Relaxed surfaces of KNaLa2TiVO8 (P4mm)

Miller indices refer to the conventional cell with roughly a = 3.8 Å, c = 13.2 Å. A slab's termination, or an adsorbate's site, needn't be the most stable one. Unless it was free, the lattice is the bulk crystal's, which may come from another functional.

A (001) slab (2 K, 4 La, 2 Na, 16 O, 2 Ti and 2 V atoms), relaxed in r2SCAN with the first 8 atoms held:
28
Lattice="5.3825 0 0 0 5.3825 0 0 0 26.2268" pbc="T T F"
La 0 0 11.555
La 2.691 2.691 11.555
O 2.691 0 12.041
O 0 2.691 12.041
O 0 0 13.933
O 2.691 2.691 13.933
La 2.691 0 14.414
La 0 2.691 14.414
O 2.691 0 7.828
O 0 2.691 7.827
Na 0 0 8.033
Na 2.691 2.691 8.033
V 2.691 0 9.489
V 0 2.691 9.489
O 1.346 1.346 9.892
O 4.037 1.346 9.892
O 1.346 4.037 9.892
O 4.037 4.037 9.892
O 1.346 1.346 16.094
O 4.037 1.346 16.094
O 1.346 4.037 16.094
O 4.037 4.037 16.094
Ti 0 0 16.529
Ti 2.691 2.691 16.529
O 0 0 18.267
O 2.691 2.691 18.267
K 2.691 0 18.535
K 0 2.691 18.535

A (110) slab (4 K, 8 La, 4 Na, 32 O, 4 Ti and 4 V atoms), relaxed in r2SCAN:
56
Lattice="5.3825 0 0 0 13.109 0 0 0 26.4049" pbc="T T F"
O 4.014 2.879 8.006
O 1.208 10.155 8.022
K 0.107 5.407 8.528
O 2.831 5.285 9.052
Ti 2.894 3.54 9.227
V 0.173 9.582 9.245
La 5.305 1.352 9.333
O 5.368 7.885 9.266
La 2.651 11.695 9.329
Na 2.897 7.648 9.361
O 2.443 0.873 9.517
O 5.107 12.197 9.478
O 1.232 3.221 10.287
O 3.928 9.922 10.406
O 3.979 3.125 10.667
O 1.281 10.05 10.656
Ti 0.081 3.648 11.832
O 0.04 5.374 11.823
K 2.741 5.388 11.828
Na 0.043 7.762 11.76
O 2.659 7.883 11.834
O 0.021 0.982 11.894
La 2.64 1.423 11.903
V 2.71 9.544 11.875
La 5.316 11.646 11.895
O 2.709 12.123 11.89
O 1.445 3.227 13.105
O 4.09 9.945 13.138
O 4.136 3.227 13.301
O 1.398 9.944 13.27
O 2.713 0.982 14.513
La 5.331 1.423 14.504
V 0.018 9.545 14.533
La 2.624 11.647 14.512
O 0.019 12.124 14.518
Ti 2.773 3.649 14.574
K 0.05 5.389 14.576
O 2.73 5.374 14.582
Na 2.734 7.763 14.645
O 5.348 7.884 14.575
O 1.288 3.125 15.739
O 3.973 10.053 15.752
O 1.237 9.922 16.003
O 3.924 3.223 16.12
O 5.133 0.874 16.891
O 2.414 12.198 16.93
Na 0.208 7.648 17.044
La 2.615 1.354 17.074
O 2.679 7.885 17.14
La 5.343 11.696 17.079
Ti 0.203 3.541 17.179
V 2.865 9.583 17.162
O 0.141 5.286 17.353
K 2.8 5.407 17.875
O 1.322 2.88 18.4
O 3.898 10.157 18.386

A (100) slab (6 K, 12 La, 6 Na, 48 O, 6 Ti and 6 V atoms), relaxed in r2SCAN with the first 28 atoms held:
84
Lattice="7.6119 0 0 0 13.109 0 0 0 25.1549" pbc="T T F"
La 1.903 1.391 11.626
La 5.709 1.391 11.626
O 0 3.078 11.626
O 3.806 3.078 11.626
K 1.903 5.384 11.626
K 5.709 5.384 11.626
O 1.903 7.943 11.626
O 5.709 7.943 11.626
V 1.903 9.614 11.626
V 5.709 9.614 11.626
O 0 10.005 11.626
O 3.806 10.005 11.626
O 1.903 12.128 11.626
O 5.709 12.128 11.626
O 0 0.911 13.529
O 3.806 0.911 13.529
O 1.903 3.078 13.529
O 5.709 3.078 13.529
Ti 0 3.516 13.529
Ti 3.806 3.516 13.529
O 0 5.26 13.529
O 3.806 5.26 13.529
Na 0 7.907 13.529
Na 3.806 7.907 13.529
O 1.903 10.005 13.529
O 5.709 10.005 13.529
La 0 11.642 13.529
La 3.806 11.642 13.529
K 1.903 5.277 7.656
K 5.709 5.277 7.656
O 0 9.965 7.703
O 3.806 9.965 7.703
O 0 2.934 7.774
O 3.806 2.934 7.774
O 1.903 7.883 7.938
O 5.709 7.883 7.938
V 1.903 9.535 7.922
V 5.709 9.535 7.922
La 1.903 1.386 8.033
La 5.709 1.386 8.033
O 1.903 12.309 8.236
O 5.709 12.309 8.236
O 0 5.247 9.563
O 3.806 5.247 9.563
O 1.903 3.109 9.721
O 5.709 3.109 9.721
Ti 0 3.493 9.654
Ti 3.806 3.493 9.654
Na 0 7.789 9.675
Na 3.806 7.789 9.675
O 1.903 9.92 9.709
O 5.709 9.92 9.709
La 0 11.655 9.656
La 3.806 11.655 9.656
O 0 0.998 9.753
O 3.806 0.998 9.753
K 1.903 5.363 15.431
K 5.709 5.363 15.431
O 0 9.941 15.435
O 3.806 9.941 15.435
O 1.903 12.008 15.386
O 5.709 12.007 15.386
La 1.903 1.351 15.529
La 5.709 1.351 15.529
O 0 3.208 15.501
O 3.806 3.208 15.501
O 1.903 7.938 15.5
O 5.709 7.939 15.5
V 1.903 9.633 15.47
V 5.709 9.634 15.47
O 0 0.703 16.862
O 3.806 0.703 16.862
Na 0 7.68 17.018
Na 3.806 7.68 17.018
La 0 11.595 17.159
La 3.806 11.595 17.159
Ti 0 3.59 17.311
Ti 3.806 3.59 17.311
O 0 5.305 17.334
O 3.806 5.305 17.334
O 1.903 10.149 17.359
O 5.709 10.15 17.36
O 1.903 3.127 17.569
O 5.709 3.127 17.57

A (101) slab (6 K, 12 La, 6 Na, 48 O, 6 Ti and 6 V atoms), relaxed in r2SCAN with the first 32 atoms held:
84
Lattice="7.6119 0 0 3.806 13.6503 0 0 0 26.5012" pbc="T T F"
O 3.806 1.364 11.371
O 7.612 1.364 11.371
O 5.709 8.547 11.475
O 9.515 8.547 11.475
La 3.806 10.119 11.931
La 7.612 10.119 11.931
K 1.903 3.579 12.014
K 5.709 3.579 12.014
O 3.806 12.403 12.595
O 7.612 12.403 12.595
O 1.903 6.036 12.728
O 5.709 6.036 12.728
O 1.903 0.833 13.199
O 5.709 0.833 13.199
V 5.709 7.641 13.194
V 9.515 7.641 13.194
Ti 3.806 1.255 13.321
Ti 7.612 1.255 13.321
O 3.806 8.016 13.303
O 7.612 8.016 13.303
O 3.806 2.929 13.807
O 7.612 2.929 13.807
O 5.709 10.055 13.894
O 9.515 10.055 13.894
Na 3.806 5.471 14.545
Na 7.612 5.471 14.545
La 5.709 12.334 14.556
La 9.515 12.334 14.556
O 3.806 0.303 15.026
O 7.612 0.303 15.026
O 5.709 7.486 15.13
O 9.515 7.486 15.13
O 5.709 9.865 7.907
O 9.515 9.865 7.907
K 1.903 4.616 8.372
K 5.709 4.616 8.372
La 3.806 11.097 8.453
La 7.612 11.097 8.453
O 1.903 1.705 9.189
O 5.709 1.705 9.189
O 5.709 7.047 9.193
O 9.515 7.047 9.193
O 3.806 13.268 9.323
O 7.612 13.268 9.323
V 5.709 8.693 9.464
V 9.515 8.694 9.464
Ti 3.806 1.883 9.598
Ti 7.612 1.883 9.598
O 3.806 3.644 9.723
O 7.612 3.644 9.723
O 3.806 9.072 9.655
O 7.612 9.072 9.655
O 5.709 11.035 10.339
O 9.515 11.035 10.339
Na 3.806 6.854 10.856
Na 7.612 6.854 10.856
La 5.709 13.282 10.916
La 9.515 13.282 10.916
La 3.806 9.098 15.571
La 7.612 9.098 15.571
K 1.903 2.485 15.743
K 5.709 2.485 15.743
O 3.806 11.354 16.16
O 7.612 11.354 16.16
O 5.709 13.405 16.846
O 9.515 13.405 16.846
O 1.903 5.213 16.93
O 5.709 5.213 16.93
V 5.709 6.964 16.912
V 9.515 6.964 16.912
Ti 3.806 0.188 17.1
Ti 7.612 0.188 17.1
O 3.806 7.095 17.083
O 7.612 7.095 17.083
O 5.709 9.023 17.293
O 9.515 9.023 17.294
O 3.806 1.871 17.496
O 7.612 1.871 17.496
Na 3.806 4.261 17.807
Na 7.612 4.261 17.807
La 5.709 11.324 18.013
La 9.515 11.324 18.013
O 3.806 12.568 18.591
O 7.612 12.568 18.591
